Relaxed structures: C2/m Ga2O3(100) on P-3m1 ZrS2(0001)

2 cells of Ga2O3(100) on 3 of ZrS2(0001), with [011] along [1-100]; the film is strained by +4.8% and −5.0% in the plane and +0.4% along its normal. The learned potential PET-MAD placed the film on the substrate, for up to three pairs of terminations. DFT then relaxed up to 6 Å on each side of the interface, with the rest of the substrate held and the rest of the film rigid, and the same atoms of each slab alone.

The interface (32 Ga, 48 O, 24 S and 12 Zr atoms), relaxed in r2SCAN+rVV10:
116
Lattice="0 6.3703 0 -5.5168 -3.1851 0 0 0 60.48" pbc="T T F"
S -1.84 1.054 7.764
S -3.679 4.239 7.764
S -0.001 4.239 7.764
Zr -3.682 -0.012 9.203
Zr -1.843 3.173 9.203
Zr -0.004 6.358 9.203
S -3.678 2.12 10.636
S 0 2.119 10.636
S -1.839 5.305 10.636
S -3.678 -2.123 13.559
S -1.839 1.062 13.559
S 0 4.247 13.559
Zr -3.678 0 14.999
Zr 0 0 14.999
Zr -1.839 3.185 14.999
S -1.839 -1.062 16.44
S -3.678 2.123 16.44
S 0 2.123 16.44
S -3.678 -2.123 19.415
S -1.839 1.062 19.415
S 0 4.247 19.415
Zr -3.678 0 20.856
Zr 0 0 20.856
Zr -1.839 3.185 20.856
S -1.839 -1.062 22.297
S -3.678 2.123 22.297
S 0 2.123 22.297
S -3.687 -2.112 25.232
S -1.818 1.082 25.232
S -0.002 4.257 25.229
Zr -3.659 0.022 26.645
Zr -5.512 3.185 26.686
Zr -1.844 3.211 26.675
S -5.508 -1.037 28.122
S -1.842 -1.05 28.103
S -3.675 2.129 28.097
O -3.598 -1.145 30.824
O -0.857 0.438 30.824
O -4.816 0.951 30.805
O -2.063 2.541 30.805
Ga -2.835 0.7 31.034
Ga -0.075 2.289 30.979
Ga -2.83 3.878 31.798
Ga -0.075 5.469 31.798
O -4.202 3.065 32.785
O -1.444 4.658 32.79
O -2.842 0.713 32.916
O -0.082 2.302 32.885
Ga -4.217 -0.109 33.838
Ga -1.443 1.492 33.838
Ga -4.261 3.169 34.739
Ga -1.506 4.767 34.741
O -3.444 -1.436 34.783
O -0.68 0.159 34.783
O -4.959 1.185 34.898
O -2.196 2.78 34.898
O -4.127 2.95 36.7
O -1.369 4.542 36.7
O -2.885 0.761 36.832
Ga -4.825 0.934 36.841
O -0.127 2.353 36.832
Ga -2.067 2.526 36.841
Ga -4.871 -2.15 37.807
Ga -2.113 -0.558 37.807
O -3.483 -1.367 38.778
O -0.725 0.225 38.778
O -4.906 1.09 38.775
O -2.148 2.683 38.775
Ga -3.521 1.877 39.747
Ga -0.762 3.469 39.747
Ga -3.567 -1.208 40.712
O -5.506 -1.035 40.721
Ga -0.808 0.385 40.712
O -2.748 0.557 40.721
O -4.264 3.147 40.853
O -1.506 4.74 40.853
O -3.44 -1.425 42.666
O -0.682 0.168 42.666
O -4.957 1.164 42.797
O -2.198 2.756 42.797
Ga -4.139 2.929 42.807
Ga -1.38 4.522 42.807
Ga -4.184 -0.155 43.772
Ga -1.426 1.438 43.772
O -2.796 0.628 44.744
O -0.038 2.221 44.744
O -4.219 3.086 44.741
O -1.461 4.678 44.741
Ga -2.834 3.872 45.713
Ga -0.076 5.465 45.713
Ga -2.88 0.788 46.678
O -4.819 0.96 46.687
Ga -0.122 2.38 46.678
O -2.061 2.553 46.687
O -3.577 -1.227 46.818
O -0.819 0.365 46.818
O -5.506 -1.058 48.618
O -2.748 0.535 48.618
O -4.267 3.163 48.733
O -1.509 4.756 48.733
Ga -3.445 -1.446 48.793
Ga -0.687 0.146 48.793
Ga -3.497 1.83 49.666
Ga -0.738 3.422 49.666
O -4.862 1.011 50.602
O -2.104 2.604 50.602
O -3.503 -1.343 50.752
O -0.745 0.25 50.752
Ga -4.876 -2.15 51.751
Ga -2.118 -0.558 51.751
Ga -4.874 1.028 52.491
Ga -2.116 2.62 52.491
O -2.893 0.784 52.733
O -0.135 2.376 52.733
O -4.098 2.869 52.716
O -1.34 4.462 52.716

The strained slab of C2/m Ga2O3(100) alone (32 Ga and 48 O atoms), relaxed in r2SCAN+rVV10:
80
Lattice="0 6.3703 0 -5.5168 -3.1851 0 0 0 35.84" pbc="T T F"
O -3.607 -1.141 6.974
O -0.848 0.451 6.974
O -4.814 0.949 6.955
O -2.055 2.541 6.955
Ga -2.832 0.702 7.187
Ga -0.074 2.295 7.187
Ga -2.828 3.881 7.941
Ga -0.07 5.473 7.941
O -4.199 3.07 8.937
O -1.441 4.663 8.937
O -2.838 0.715 9.073
O -0.08 2.308 9.073
Ga -4.205 -0.103 10.009
Ga -1.447 1.49 10.009
O -3.436 -1.435 10.946
O -0.678 0.158 10.946
Ga -4.258 3.173 10.896
Ga -1.5 4.766 10.896
O -4.954 1.192 11.06
O -2.196 2.785 11.06
O -4.125 2.956 12.862
O -1.366 4.549 12.862
O -2.883 0.767 12.994
Ga -4.823 0.94 13.003
O -0.124 2.36 12.994
Ga -2.065 2.533 13.003
Ga -4.868 -2.144 13.969
Ga -2.11 -0.551 13.969
O -3.481 -1.361 14.94
O -0.722 0.231 14.94
O -4.904 1.097 14.937
O -2.145 2.689 14.937
Ga -3.518 1.883 15.909
Ga -0.76 3.476 15.909
Ga -3.564 -1.202 16.874
O -5.504 -1.029 16.883
Ga -0.806 0.391 16.874
O -2.745 0.564 16.883
O -4.262 3.154 17.015
O -1.503 4.746 17.015
O -3.438 -1.419 18.827
O -0.679 0.174 18.827
O -4.954 1.17 18.959
O -2.196 2.763 18.959
Ga -4.136 2.936 18.969
Ga -1.378 4.528 18.969
Ga -4.182 -0.148 19.934
Ga -1.423 1.444 19.934
O -2.794 0.634 20.905
O -0.035 2.227 20.905
O -4.217 3.092 20.902
O -1.458 4.685 20.902
Ga -2.832 3.878 21.874
Ga -0.073 5.471 21.874
Ga -2.877 0.794 22.839
O -4.817 0.966 22.849
Ga -0.119 2.386 22.839
O -2.058 2.559 22.849
O -3.575 -1.221 22.98
O -0.816 0.372 22.98
O -5.503 -1.051 24.779
O -2.745 0.541 24.779
O -4.265 3.169 24.895
O -1.506 4.762 24.895
Ga -3.443 -1.44 24.955
Ga -0.684 0.153 24.955
Ga -3.494 1.836 25.828
Ga -0.736 3.429 25.828
O -4.86 1.018 26.764
O -2.102 2.61 26.764
O -3.501 -1.336 26.914
O -0.742 0.256 26.914
Ga -4.873 -2.144 27.913
Ga -2.115 -0.551 27.913
Ga -4.872 1.034 28.653
Ga -2.113 2.627 28.653
O -2.891 0.79 28.895
O -0.132 2.382 28.895
O -4.096 2.876 28.878
O -1.338 4.468 28.878
